Relaxed structures from a DFT study of an adlayer of atomic I on Ru/Si-terminated CsCl-type RuSi(110)

They can include metastable forms and reference structures, such as a clean host or a free molecule. Learned potentials proposed many of the starting structures, and made any amorphous part.

A slab (IRu32Si32), relaxed in rev-vdW-DF2 with the first 32 atoms held:
65
Lattice="10.1525 0 0 -3.3842 9.5719 0 0 0 22.5" pbc="T T F"
Ru 0.846 1.196 6
Si 3.384 1.196 6
Ru 5.922 1.196 6
Si 8.46 1.196 6
Si 0 3.59 6
Ru 2.538 3.59 6
Si 5.076 3.59 6
Ru 7.614 3.59 6
Ru -0.846 5.982 6
Si 1.692 5.982 6
Ru 4.23 5.982 6
Si 6.768 5.982 6
Si -1.692 8.375 6
Ru 0.846 8.375 6
Si 3.384 8.375 6
Ru 5.922 8.375 6
Si 0 0 8.072
Ru 2.538 0 8.072
Si 5.076 0 8.072
Ru 7.614 0 8.072
Ru -0.846 2.393 8.072
Si 1.692 2.393 8.072
Ru 4.23 2.393 8.072
Si 6.768 2.393 8.072
Si -1.692 4.786 8.072
Ru 0.846 4.786 8.072
Si 3.384 4.786 8.072
Ru 5.922 4.786 8.072
Ru -2.538 7.179 8.072
Si 0 7.179 8.072
Ru 2.538 7.179 8.072
Si 5.076 7.179 8.072
Ru 0.842 1.202 10.089
Ru 5.926 1.192 10.089
Ru 2.522 3.597 10.105
Ru 7.62 3.588 10.089
Ru -0.834 5.971 10.105
Ru 4.218 5.995 10.105
Ru 0.861 8.368 10.105
Ru 5.916 8.377 10.089
Si 3.384 1.197 10.178
Si 8.46 1.196 10.175
Si -0.008 3.579 10.196
Si 5.086 3.582 10.183
Si 1.692 5.983 10.195
Si 6.768 5.983 10.178
Si -1.703 8.383 10.183
Si 3.391 8.386 10.196
Ru 2.534 0.022 12.125
Ru 7.621 0.01 12.129
Ru 4.233 2.37 12.125
Ru 9.298 2.382 12.129
Ru 5.944 4.79 12.125
Ru 7.592 7.174 12.125
Si 3.444 4.743 12.194
Ru 0.871 4.818 12.183
Ru 2.515 7.145 12.183
Si -0.061 7.222 12.196
Si 1.69 2.406 12.279
Si 6.758 2.399 12.269
Si -1.679 4.79 12.277
Si 5.062 7.174 12.279
Si -3.375 9.564 12.27
Si 1.692 9.557 12.277
I 1.668 5.999 14.634

A slab (I2Ru32Si32), relaxed in rev-vdW-DF2 with the first 32 atoms held:
66
Lattice="10.1525 0 0 -3.3842 9.5719 0 0 0 22.5" pbc="T T F"
Ru 0.846 1.196 6
Si 3.384 1.196 6
Ru 5.922 1.196 6
Si 8.46 1.196 6
Si 0 3.59 6
Ru 2.538 3.59 6
Si 5.076 3.59 6
Ru 7.614 3.59 6
Ru -0.846 5.982 6
Si 1.692 5.982 6
Ru 4.23 5.982 6
Si 6.768 5.982 6
Si -1.692 8.375 6
Ru 0.846 8.375 6
Si 3.384 8.375 6
Ru 5.922 8.375 6
Si 0 0 8.072
Ru 2.538 0 8.072
Si 5.076 0 8.072
Ru 7.614 0 8.072
Ru -0.846 2.393 8.072
Si 1.692 2.393 8.072
Ru 4.23 2.393 8.072
Si 6.768 2.393 8.072
Si -1.692 4.786 8.072
Ru 0.846 4.786 8.072
Si 3.384 4.786 8.072
Ru 5.922 4.786 8.072
Ru -2.538 7.179 8.072
Si 0 7.179 8.072
Ru 2.538 7.179 8.072
Si 5.076 7.179 8.072
Ru 0.866 1.188 10.098
Ru 5.903 1.205 10.098
Ru 2.553 3.574 10.098
Ru 7.599 3.605 10.098
Ru -0.866 5.991 10.098
Ru 4.25 5.974 10.098
Ru 0.831 8.391 10.098
Ru 5.937 8.36 10.098
Si 3.384 1.196 10.228
Si 8.46 1.197 10.184
Si 0 3.589 10.171
Si 5.076 3.589 10.186
Si 1.692 5.982 10.185
Si 6.769 5.982 10.228
Si -1.692 8.375 10.186
Si 3.384 8.376 10.171
Ru -0.826 2.42 12.123
Ru 0.827 4.758 12.123
Ru 2.558 7.206 12.123
Ru 4.212 9.544 12.123
Si 10.092 0.043 12.191
Si 6.83 2.35 12.189
Ru 4.261 2.434 12.182
Ru 5.893 4.743 12.182
Si 3.323 4.829 12.19
Si 0.061 7.136 12.189
Ru -2.507 7.22 12.182
Ru -0.875 9.529 12.182
Si 5.066 0.007 12.305
Si 1.704 2.385 12.303
Si 8.45 4.793 12.305
Si 5.088 7.171 12.303
I 5.058 3.602 14.655
I -1.708 8.386 14.655

A slab (I2Ru32Si32), relaxed in rev-vdW-DF2 with the first 32 atoms held:
66
Lattice="10.1525 0 0 -3.3842 9.5719 0 0 0 22.5" pbc="T T F"
Ru 0.846 1.196 6
Si 3.384 1.196 6
Ru 5.922 1.196 6
Si 8.46 1.196 6
Si 0 3.59 6
Ru 2.538 3.59 6
Si 5.076 3.59 6
Ru 7.614 3.59 6
Ru -0.846 5.982 6
Si 1.692 5.982 6
Ru 4.23 5.982 6
Si 6.768 5.982 6
Si -1.692 8.375 6
Ru 0.846 8.375 6
Si 3.384 8.375 6
Ru 5.922 8.375 6
Si 0 0 8.072
Ru 2.538 0 8.072
Si 5.076 0 8.072
Ru 7.614 0 8.072
Ru -0.846 2.393 8.072
Si 1.692 2.393 8.072
Ru 4.23 2.393 8.072
Si 6.768 2.393 8.072
Si -1.692 4.786 8.072
Ru 0.846 4.786 8.072
Si 3.384 4.786 8.072
Ru 5.922 4.786 8.072
Ru -2.538 7.179 8.072
Si 0 7.179 8.072
Ru 2.538 7.179 8.072
Si 5.076 7.179 8.072
Ru 0.846 1.197 10.087
Ru 5.922 1.196 10.116
Ru 2.556 3.574 10.104
Ru 7.597 3.605 10.104
Ru -0.846 5.983 10.087
Ru 4.231 5.981 10.116
Ru 0.864 8.36 10.104
Ru 5.905 8.391 10.104
Si 3.365 1.191 10.197
Si 8.479 1.202 10.197
Si 0.001 3.59 10.164
Si 5.077 3.588 10.19
Si 1.673 5.977 10.197
Si 6.787 5.988 10.197
Si -1.692 8.376 10.164
Si 3.385 8.374 10.19
Ru -0.818 2.423 12.124
Ru 0.82 4.759 12.125
Ru -2.511 7.209 12.124
Ru -0.872 9.544 12.125
Si 5.006 0.033 12.182
Ru 4.263 2.432 12.188
Si 6.84 2.357 12.181
Ru 5.891 4.743 12.187
Si 3.314 4.818 12.181
Si 5.148 7.143 12.181
Ru 2.572 7.217 12.188
Ru 4.198 9.53 12.188
Si 10.14 0.022 12.298
Si 1.707 2.374 12.3
Si 8.448 4.808 12.298
Si 0.015 7.16 12.3
I 5.074 3.591 14.636
I 3.385 8.374 14.637

A slab (I2Ru32Si32), relaxed in rev-vdW-DF2 with the first 32 atoms held:
66
Lattice="10.1525 0 0 -3.3842 9.5719 0 0 0 22.5" pbc="T T F"
Ru 0.846 1.196 6
Si 3.384 1.196 6
Ru 5.922 1.196 6
Si 8.46 1.196 6
Si 0 3.59 6
Ru 2.538 3.59 6
Si 5.076 3.59 6
Ru 7.614 3.59 6
Ru -0.846 5.982 6
Si 1.692 5.982 6
Ru 4.23 5.982 6
Si 6.768 5.982 6
Si -1.692 8.375 6
Ru 0.846 8.375 6
Si 3.384 8.375 6
Ru 5.922 8.375 6
Si 0 0 8.072
Ru 2.538 0 8.072
Si 5.076 0 8.072
Ru 7.614 0 8.072
Ru -0.846 2.393 8.072
Si 1.692 2.393 8.072
Ru 4.23 2.393 8.072
Si 6.768 2.393 8.072
Si -1.692 4.786 8.072
Ru 0.846 4.786 8.072
Si 3.384 4.786 8.072
Ru 5.922 4.786 8.072
Ru -2.538 7.179 8.072
Si 0 7.179 8.072
Ru 2.538 7.179 8.072
Si 5.076 7.179 8.072
Ru 0.844 1.193 10.084
Ru 5.94 1.19 10.105
Ru 2.54 3.593 10.084
Ru 7.597 3.596 10.105
Ru -0.858 5.997 10.105
Ru 4.225 5.975 10.11
Ru 0.858 8.361 10.105
Ru 5.927 8.382 10.11
Si 3.374 1.204 10.172
Si 8.468 1.207 10.199
Si 0.01 3.582 10.172
Si 5.069 3.579 10.199
Si 1.685 5.972 10.199
Si 6.776 5.977 10.187
Si -1.685 8.386 10.199
Si 3.376 8.381 10.188
Ru 2.538 0.019 12.128
Ru -0.829 2.399 12.128
Ru 4.213 2.387 12.128
Ru 0.846 4.768 12.128
Si 5.076 7.179 12.119
Si 5.03 0.033 12.225
Si -1.646 4.753 12.225
Ru 5.942 4.819 12.185
Ru 7.589 7.149 12.184
Ru 2.563 7.209 12.185
Ru 4.21 9.539 12.184
Si 0.008 0.011 12.251
Si 1.692 2.393 12.327
Si 6.768 2.393 12.258
Si 3.376 4.775 12.251
Si 0 7.179 12.258
I 6.833 5.937 14.645
I 3.328 8.416 14.645

A slab (I3Ru32Si32), relaxed in rev-vdW-DF2 with the first 32 atoms held:
67
Lattice="10.1525 0 0 -3.3842 9.5719 0 0 0 22.5" pbc="T T F"
Ru 0.846 1.196 6
Si 3.384 1.196 6
Ru 5.922 1.196 6
Si 8.46 1.196 6
Si 0 3.59 6
Ru 2.538 3.59 6
Si 5.076 3.59 6
Ru 7.614 3.59 6
Ru -0.846 5.982 6
Si 1.692 5.982 6
Ru 4.23 5.982 6
Si 6.768 5.982 6
Si -1.692 8.375 6
Ru 0.846 8.375 6
Si 3.384 8.375 6
Ru 5.922 8.375 6
Si 0 0 8.072
Ru 2.538 0 8.072
Si 5.076 0 8.072
Ru 7.614 0 8.072
Ru -0.846 2.393 8.072
Si 1.692 2.393 8.072
Ru 4.23 2.393 8.072
Si 6.768 2.393 8.072
Si -1.692 4.786 8.072
Ru 0.846 4.786 8.072
Si 3.384 4.786 8.072
Ru 5.922 4.786 8.072
Ru -2.538 7.179 8.072
Si 0 7.179 8.072
Ru 2.538 7.179 8.072
Si 5.076 7.179 8.072
Ru 0.863 1.181 10.102
Ru 5.904 1.213 10.099
Ru 2.533 3.593 10.113
Ru 7.593 3.601 10.099
Ru -0.844 5.983 10.114
Ru 4.225 5.986 10.113
Ru 0.846 8.373 10.114
Ru 5.943 8.365 10.102
Si 3.385 1.196 10.18
Si 8.459 1.197 10.16
Si -0.011 3.578 10.194
Si 5.085 3.583 10.216
Si 1.693 5.982 10.185
Si 6.769 5.982 10.18
Si -1.704 8.384 10.216
Si 3.392 8.39 10.194
Ru 7.643 0.045 12.122
Ru 9.274 2.351 12.122
Ru 2.585 0.041 12.184
Ru 4.2 2.347 12.181
Si 1.613 2.423 12.195
Si -1.638 4.726 12.178
Si 3.445 4.743 12.185
Ru 0.895 4.825 12.188
Ru 5.956 4.83 12.181
Ru 2.518 7.12 12.189
Ru 7.592 7.121 12.184
Si -0.064 7.224 12.201
Si 5.022 7.243 12.195
Si 1.767 9.541 12.178
Si 6.753 2.404 12.344
Si -3.368 9.561 12.326
I 3.253 1.273 14.647
I 6.652 6.081 14.647
I 1.438 6.161 14.618

A slab (I3Ru32Si32), relaxed in rev-vdW-DF2 with the first 32 atoms held:
67
Lattice="10.1525 0 0 -3.3842 9.5719 0 0 0 22.5" pbc="T T F"
Ru 0.846 1.196 6
Si 3.384 1.196 6
Ru 5.922 1.196 6
Si 8.46 1.196 6
Si 0 3.59 6
Ru 2.538 3.59 6
Si 5.076 3.59 6
Ru 7.614 3.59 6
Ru -0.846 5.982 6
Si 1.692 5.982 6
Ru 4.23 5.982 6
Si 6.768 5.982 6
Si -1.692 8.375 6
Ru 0.846 8.375 6
Si 3.384 8.375 6
Ru 5.922 8.375 6
Si 0 0 8.072
Ru 2.538 0 8.072
Si 5.076 0 8.072
Ru 7.614 0 8.072
Ru -0.846 2.393 8.072
Si 1.692 2.393 8.072
Ru 4.23 2.393 8.072
Si 6.768 2.393 8.072
Si -1.692 4.786 8.072
Ru 0.846 4.786 8.072
Si 3.384 4.786 8.072
Ru 5.922 4.786 8.072
Ru -2.538 7.179 8.072
Si 0 7.179 8.072
Ru 2.538 7.179 8.072
Si 5.076 7.179 8.072
Ru 0.856 1.203 10.109
Ru 5.941 1.178 10.099
Ru 2.515 3.601 10.099
Ru 7.638 3.578 10.098
Ru -0.855 5.976 10.109
Ru 4.212 6 10.099
Ru 0.849 8.386 10.109
Ru 5.919 8.364 10.109
Si 3.393 1.21 10.202
Si 8.454 1.201 10.18
Si 0.001 3.59 10.22
Si 5.077 3.589 10.164
Si 1.699 5.977 10.181
Si 6.759 5.969 10.202
Si -1.692 8.375 10.179
Si 3.384 8.375 10.22
Ru 4.244 2.411 12.116
Ru 5.91 4.767 12.116
Si -0.006 7.183 12.122
Si -3.378 9.567 12.12
Ru 7.656 0.029 12.182
Ru 9.292 2.344 12.182
Ru 0.861 4.834 12.183
Ru 2.497 7.149 12.182
Ru -2.515 7.212 12.187
Ru -0.87 9.539 12.186
Si 5.093 0.027 12.255
Si 1.714 2.417 12.256
Si 6.725 2.424 12.264
Si 3.43 4.753 12.266
Si 8.44 4.761 12.255
Si 5.061 7.15 12.256
I -1.689 8.373 14.643
I 8.381 1.254 14.654
I 1.774 5.925 14.656

A slab (I4Ru32Si32), relaxed in rev-vdW-DF2 with the first 32 atoms held:
68
Lattice="10.1525 0 0 -3.3842 9.5719 0 0 0 22.5" pbc="T T F"
Ru 0.846 1.196 6
Si 3.384 1.196 6
Ru 5.922 1.196 6
Si 8.46 1.196 6
Si 0 3.59 6
Ru 2.538 3.59 6
Si 5.076 3.59 6
Ru 7.614 3.59 6
Ru -0.846 5.982 6
Si 1.692 5.982 6
Ru 4.23 5.982 6
Si 6.768 5.982 6
Si -1.692 8.375 6
Ru 0.846 8.375 6
Si 3.384 8.375 6
Ru 5.922 8.375 6
Si 0 0 8.072
Ru 2.538 0 8.072
Si 5.076 0 8.072
Ru 7.614 0 8.072
Ru -0.846 2.393 8.072
Si 1.692 2.393 8.072
Ru 4.23 2.393 8.072
Si 6.768 2.393 8.072
Si -1.692 4.786 8.072
Ru 0.846 4.786 8.072
Si 3.384 4.786 8.072
Ru 5.922 4.786 8.072
Ru -2.538 7.179 8.072
Si 0 7.179 8.072
Ru 2.538 7.179 8.072
Si 5.076 7.179 8.072
Ru 0.843 1.2 10.113
Ru 5.919 1.2 10.114
Ru 2.534 3.591 10.114
Ru 7.61 3.591 10.113
Ru -0.849 5.986 10.114
Ru 4.227 5.986 10.114
Ru 0.842 8.377 10.113
Ru 5.918 8.377 10.114
Si 3.384 1.197 10.175
Si 8.46 1.196 10.175
Si -0.004 3.593 10.2
Si 5.072 3.592 10.2
Si 1.692 5.983 10.175
Si 6.768 5.982 10.175
Si -1.697 8.379 10.2
Si 3.38 8.378 10.2
Ru 2.587 0.041 12.179
Ru 7.663 0.041 12.18
Ru 4.208 2.334 12.18
Ru 9.284 2.333 12.179
Si 1.627 2.439 12.218
Si 6.704 2.438 12.217
Si -1.63 4.742 12.184
Si 3.446 4.743 12.184
Ru 0.895 4.827 12.18
Ru 5.971 4.826 12.18
Ru 2.516 7.12 12.18
Ru 7.592 7.119 12.18
Si -0.065 7.225 12.218
Si 5.011 7.224 12.218
Si -3.323 9.528 12.184
Si 1.753 9.529 12.184
I 3.114 1.386 14.629
I 8.195 1.385 14.63
I 1.422 6.174 14.629
I 6.498 6.174 14.629

A slab (I4Ru32Si32), relaxed in rev-vdW-DF2 with the first 32 atoms held:
68
Lattice="10.1525 0 0 -3.3842 9.5719 0 0 0 22.5" pbc="T T F"
Ru 0.846 1.196 6
Si 3.384 1.196 6
Ru 5.922 1.196 6
Si 8.46 1.196 6
Si 0 3.59 6
Ru 2.538 3.59 6
Si 5.076 3.59 6
Ru 7.614 3.59 6
Ru -0.846 5.982 6
Si 1.692 5.982 6
Ru 4.23 5.982 6
Si 6.768 5.982 6
Si -1.692 8.375 6
Ru 0.846 8.375 6
Si 3.384 8.375 6
Ru 5.922 8.375 6
Si 0 0 8.072
Ru 2.538 0 8.072
Si 5.076 0 8.072
Ru 7.614 0 8.072
Ru -0.846 2.393 8.072
Si 1.692 2.393 8.072
Ru 4.23 2.393 8.072
Si 6.768 2.393 8.072
Si -1.692 4.786 8.072
Ru 0.846 4.786 8.072
Si 3.384 4.786 8.072
Ru 5.922 4.786 8.072
Ru -2.538 7.179 8.072
Si 0 7.179 8.072
Ru 2.538 7.179 8.072
Si 5.076 7.179 8.072
Ru 0.849 1.194 10.114
Ru 5.925 1.193 10.114
Ru 2.542 3.588 10.114
Ru 7.618 3.588 10.114
Ru -0.843 5.979 10.113
Ru 4.233 5.979 10.114
Ru 0.85 8.374 10.113
Ru 5.926 8.374 10.114
Si 3.385 1.197 10.175
Si 8.461 1.196 10.175
Si 0.005 3.586 10.2
Si 5.081 3.586 10.2
Si 1.692 5.982 10.175
Si 6.769 5.982 10.175
Si -1.688 8.372 10.2
Si 3.389 8.372 10.2
Ru 2.561 0.059 12.179
Ru 7.636 0.059 12.18
Si 1.631 2.436 12.184
Ru 4.182 2.353 12.18
Si 6.708 2.436 12.184
Ru 9.258 2.352 12.179
Si -1.626 4.74 12.217
Si 3.45 4.74 12.217
Ru 0.868 4.846 12.179
Ru 5.945 4.845 12.18
Ru 2.49 7.138 12.18
Ru 7.566 7.138 12.179
Si -0.061 7.222 12.184
Si 5.016 7.222 12.184
Si -3.319 9.526 12.216
Si 1.757 9.525 12.217
I 3.651 1.006 14.629
I 8.725 1.011 14.63
I 1.958 5.794 14.629
I 7.038 5.793 14.629

A slab (I4Ru32Si32), relaxed in rev-vdW-DF2 with the first 32 atoms held:
68
Lattice="10.1525 0 0 -3.3842 9.5719 0 0 0 22.5" pbc="T T F"
Ru 0.846 1.196 6
Si 3.384 1.196 6
Ru 5.922 1.196 6
Si 8.46 1.196 6
Si 0 3.59 6
Ru 2.538 3.59 6
Si 5.076 3.59 6
Ru 7.614 3.59 6
Ru -0.846 5.982 6
Si 1.692 5.982 6
Ru 4.23 5.982 6
Si 6.768 5.982 6
Si -1.692 8.375 6
Ru 0.846 8.375 6
Si 3.384 8.375 6
Ru 5.922 8.375 6
Si 0 0 8.072
Ru 2.538 0 8.072
Si 5.076 0 8.072
Ru 7.614 0 8.072
Ru -0.846 2.393 8.072
Si 1.692 2.393 8.072
Ru 4.23 2.393 8.072
Si 6.768 2.393 8.072
Si -1.692 4.786 8.072
Ru 0.846 4.786 8.072
Si 3.384 4.786 8.072
Ru 5.922 4.786 8.072
Ru -2.538 7.179 8.072
Si 0 7.179 8.072
Ru 2.538 7.179 8.072
Si 5.076 7.179 8.072
Ru 0.844 1.2 10.114
Ru 5.92 1.199 10.113
Ru 2.534 3.591 10.114
Ru 7.611 3.591 10.113
Ru -0.848 5.986 10.113
Ru 4.228 5.985 10.113
Ru 0.843 8.377 10.113
Ru 5.919 8.377 10.113
Si 3.384 1.196 10.175
Si 8.46 1.196 10.175
Si -0.004 3.592 10.2
Si 5.072 3.592 10.2
Si 1.692 5.983 10.175
Si 6.769 5.982 10.174
Si -1.696 8.379 10.2
Si 3.381 8.378 10.199
Ru 2.587 0.041 12.179
Ru 7.664 0.04 12.178
Ru 4.208 2.333 12.179
Ru 9.284 2.334 12.18
Si 1.627 2.439 12.219
Si 6.704 2.44 12.218
Si -1.632 4.744 12.185
Si 3.445 4.742 12.185
Ru 0.894 4.827 12.18
Ru 5.971 4.827 12.179
Ru 2.517 7.119 12.178
Ru 7.592 7.119 12.179
Si -0.066 7.224 12.218
Si 5.011 7.225 12.217
Si -3.323 9.53 12.185
Si 1.754 9.529 12.184
I 3.112 1.388 14.628
I 8.184 1.376 14.629
I 1.43 6.182 14.629
I 6.499 6.173 14.63

A slab (I4Ru32Si32), relaxed in rev-vdW-DF2 with the first 32 atoms held:
68
Lattice="10.1525 0 0 -3.3842 9.5719 0 0 0 22.5" pbc="T T F"
Ru 0.846 1.196 6
Si 3.384 1.196 6
Ru 5.922 1.196 6
Si 8.46 1.196 6
Si 0 3.59 6
Ru 2.538 3.59 6
Si 5.076 3.59 6
Ru 7.614 3.59 6
Ru -0.846 5.982 6
Si 1.692 5.982 6
Ru 4.23 5.982 6
Si 6.768 5.982 6
Si -1.692 8.375 6
Ru 0.846 8.375 6
Si 3.384 8.375 6
Ru 5.922 8.375 6
Si 0 0 8.072
Ru 2.538 0 8.072
Si 5.076 0 8.072
Ru 7.614 0 8.072
Ru -0.846 2.393 8.072
Si 1.692 2.393 8.072
Ru 4.23 2.393 8.072
Si 6.768 2.393 8.072
Si -1.692 4.786 8.072
Ru 0.846 4.786 8.072
Si 3.384 4.786 8.072
Ru 5.922 4.786 8.072
Ru -2.538 7.179 8.072
Si 0 7.179 8.072
Ru 2.538 7.179 8.072
Si 5.076 7.179 8.072
Ru 0.847 1.196 10.118
Ru 5.922 1.196 10.112
Ru 2.535 3.593 10.115
Ru 7.619 3.586 10.115
Ru -0.846 5.982 10.117
Ru 4.231 5.983 10.112
Ru 0.843 8.378 10.115
Ru 5.926 8.373 10.115
Si 3.384 1.196 10.177
Si 8.46 1.196 10.177
Si 0.001 3.589 10.2
Si 5.077 3.59 10.199
Si 1.691 5.983 10.177
Si 6.769 5.982 10.177
Si -1.693 8.375 10.2
Si 3.385 8.375 10.199
Ru 2.581 0.05 12.189
Ru 7.637 0.055 12.178
Ru 4.201 2.342 12.179
Ru 9.262 2.345 12.187
Si 1.631 2.441 12.198
Si 6.709 2.433 12.194
Si -1.629 4.737 12.204
Si 3.444 4.746 12.196
Ru 0.889 4.835 12.188
Ru 5.949 4.839 12.178
Ru 2.51 7.125 12.179
Ru 7.569 7.132 12.187
Si -0.063 7.227 12.199
Si 5.017 7.219 12.194
Si -3.321 9.523 12.205
Si 1.751 9.532 12.195
I 8.685 1.043 14.634
I 3.237 1.292 14.643
I 6.968 5.852 14.638
I 1.54 6.083 14.643

A slab (I5Ru32Si32), relaxed in rev-vdW-DF2 with the first 32 atoms held:
69
Lattice="10.1525 0 0 -3.3842 9.5719 0 0 0 22.5" pbc="T T F"
Ru 0.846 1.196 6
Si 3.384 1.196 6
Ru 5.922 1.196 6
Si 8.46 1.196 6
Si 0 3.59 6
Ru 2.538 3.59 6
Si 5.076 3.59 6
Ru 7.614 3.59 6
Ru -0.846 5.982 6
Si 1.692 5.982 6
Ru 4.23 5.982 6
Si 6.768 5.982 6
Si -1.692 8.375 6
Ru 0.846 8.375 6
Si 3.384 8.375 6
Ru 5.922 8.375 6
Si 0 0 8.072
Ru 2.538 0 8.072
Si 5.076 0 8.072
Ru 7.614 0 8.072
Ru -0.846 2.393 8.072
Si 1.692 2.393 8.072
Ru 4.23 2.393 8.072
Si 6.768 2.393 8.072
Si -1.692 4.786 8.072
Ru 0.846 4.786 8.072
Si 3.384 4.786 8.072
Ru 5.922 4.786 8.072
Ru -2.538 7.179 8.072
Si 0 7.179 8.072
Ru 2.538 7.179 8.072
Si 5.076 7.179 8.072
Ru 0.842 1.204 10.118
Ru 5.915 1.203 10.101
Ru 2.53 3.591 10.117
Ru 7.63 3.586 10.121
Ru -0.837 5.968 10.121
Ru 4.241 5.978 10.098
Ru 0.838 8.38 10.101
Ru 5.93 8.366 10.098
Si 3.373 1.204 10.2
Si 8.467 1.194 10.185
Si -0.001 3.59 10.227
Si 5.075 3.593 10.172
Si 1.697 5.977 10.186
Si 6.778 5.976 10.209
Si -1.696 8.376 10.173
Si 3.385 8.374 10.158
Ru 2.582 7.215 12.132
Ru 4.211 9.519 12.131
Si 10.099 0.016 12.227
Si 5.003 0.052 12.198
Si 1.717 2.376 12.245
Si 6.809 2.355 12.19
Ru 9.28 2.379 12.208
Ru 4.252 2.455 12.173
Ru 0.852 4.815 12.209
Si 3.352 4.831 12.224
Ru 5.876 4.753 12.176
Si 8.446 4.796 12.244
Si 5.125 7.145 12.201
Ru -2.522 7.233 12.176
Si 0.05 7.153 12.191
Ru -0.897 9.531 12.173
I 5.441 3.307 14.588
I -1.301 8.122 14.587
I 2.931 8.695 14.563
I 9.48 1.695 14.86
I 1.545 4.858 14.864

A slab (I5Ru32Si32), relaxed in rev-vdW-DF2 with the first 32 atoms held:
69
Lattice="10.1525 0 0 -3.3842 9.5719 0 0 0 22.5" pbc="T T F"
Ru 0.846 1.196 6
Si 3.384 1.196 6
Ru 5.922 1.196 6
Si 8.46 1.196 6
Si 0 3.59 6
Ru 2.538 3.59 6
Si 5.076 3.59 6
Ru 7.614 3.59 6
Ru -0.846 5.982 6
Si 1.692 5.982 6
Ru 4.23 5.982 6
Si 6.768 5.982 6
Si -1.692 8.375 6
Ru 0.846 8.375 6
Si 3.384 8.375 6
Ru 5.922 8.375 6
Si 0 0 8.072
Ru 2.538 0 8.072
Si 5.076 0 8.072
Ru 7.614 0 8.072
Ru -0.846 2.393 8.072
Si 1.692 2.393 8.072
Ru 4.23 2.393 8.072
Si 6.768 2.393 8.072
Si -1.692 4.786 8.072
Ru 0.846 4.786 8.072
Si 3.384 4.786 8.072
Ru 5.922 4.786 8.072
Ru -2.538 7.179 8.072
Si 0 7.179 8.072
Ru 2.538 7.179 8.072
Si 5.076 7.179 8.072
Ru 0.842 1.201 10.119
Ru 5.91 1.205 10.098
Ru 2.526 3.591 10.119
Ru 7.626 3.59 10.117
Ru -0.833 5.966 10.126
Ru 4.237 5.978 10.099
Ru 0.841 8.377 10.103
Ru 5.932 8.363 10.099
Si 3.371 1.202 10.2
Si 8.467 1.193 10.184
Si -0.003 3.586 10.228
Si 5.076 3.594 10.17
Si 1.696 5.978 10.19
Si 6.78 5.979 10.209
Si -1.696 8.377 10.175
Si 3.385 8.374 10.158
Ru 2.587 7.215 12.141
Ru 4.208 9.523 12.124
Si 5.008 0.055 12.201
Si 1.716 2.374 12.241
Si 6.801 2.361 12.182
Ru 9.263 2.384 12.199
Ru 4.258 2.458 12.175
Ru 0.859 4.798 12.223
Si 3.355 4.835 12.194
Ru 5.879 4.757 12.175
Si 8.441 4.789 12.245
Ru -2.515 7.234 12.18
Si 0.059 7.151 12.194
Si 5.131 7.153 12.2
Ru -0.893 9.537 12.17
Si 10.1 0.019 12.262
I 5.354 3.358 14.607
I -1.267 8.089 14.578
I 2.916 8.653 14.569
I 9.554 1.525 14.812
I 1.307 4.872 14.906

A slab (I5Ru32Si32), relaxed in rev-vdW-DF2 with the first 32 atoms held:
69
Lattice="10.1525 0 0 -3.3842 9.5719 0 0 0 22.5" pbc="T T F"
Ru 0.846 1.196 6
Si 3.384 1.196 6
Ru 5.922 1.196 6
Si 8.46 1.196 6
Si 0 3.59 6
Ru 2.538 3.59 6
Si 5.076 3.59 6
Ru 7.614 3.59 6
Ru -0.846 5.982 6
Si 1.692 5.982 6
Ru 4.23 5.982 6
Si 6.768 5.982 6
Si -1.692 8.375 6
Ru 0.846 8.375 6
Si 3.384 8.375 6
Ru 5.922 8.375 6
Si 0 0 8.072
Ru 2.538 0 8.072
Si 5.076 0 8.072
Ru 7.614 0 8.072
Ru -0.846 2.393 8.072
Si 1.692 2.393 8.072
Ru 4.23 2.393 8.072
Si 6.768 2.393 8.072
Si -1.692 4.786 8.072
Ru 0.846 4.786 8.072
Si 3.384 4.786 8.072
Ru 5.922 4.786 8.072
Ru -2.538 7.179 8.072
Si 0 7.179 8.072
Ru 2.538 7.179 8.072
Si 5.076 7.179 8.072
Ru 0.858 1.183 10.114
Ru 5.912 1.207 10.121
Ru 2.543 3.592 10.114
Ru 7.615 3.575 10.099
Ru -0.835 5.988 10.092
Ru 4.21 5.994 10.097
Ru 0.829 8.387 10.126
Ru 5.919 8.391 10.098
Si 3.387 1.205 10.214
Si 8.457 1.191 10.207
Si 0.008 3.586 10.164
Si 5.066 3.596 10.198
Si 1.696 5.984 10.218
Si 6.761 5.984 10.151
Si -1.693 8.377 10.197
Si 3.373 8.38 10.176
Ru 5.955 4.809 12.13
Si 8.452 4.789 12.149
Ru 7.615 7.127 12.132
Si 5.028 0.046 12.232
Ru -0.793 2.416 12.165
Si 1.733 2.364 12.161
Ru 4.275 2.417 12.2
Si 6.796 2.379 12.225
Ru 0.822 4.737 12.167
Si 0.008 7.15 12.222
Ru 2.571 7.218 12.189
Si 5.079 7.167 12.165
Ru -0.876 9.544 12.225
Ru 4.228 9.514 12.175
Si 6.742 9.569 12.242
Si 3.364 4.809 12.384
I -0.303 3.75 14.608
I 6.447 6.298 14.574
I 2.987 8.662 14.594
I 3.834 3.325 14.79
I -1.066 9.313 14.922
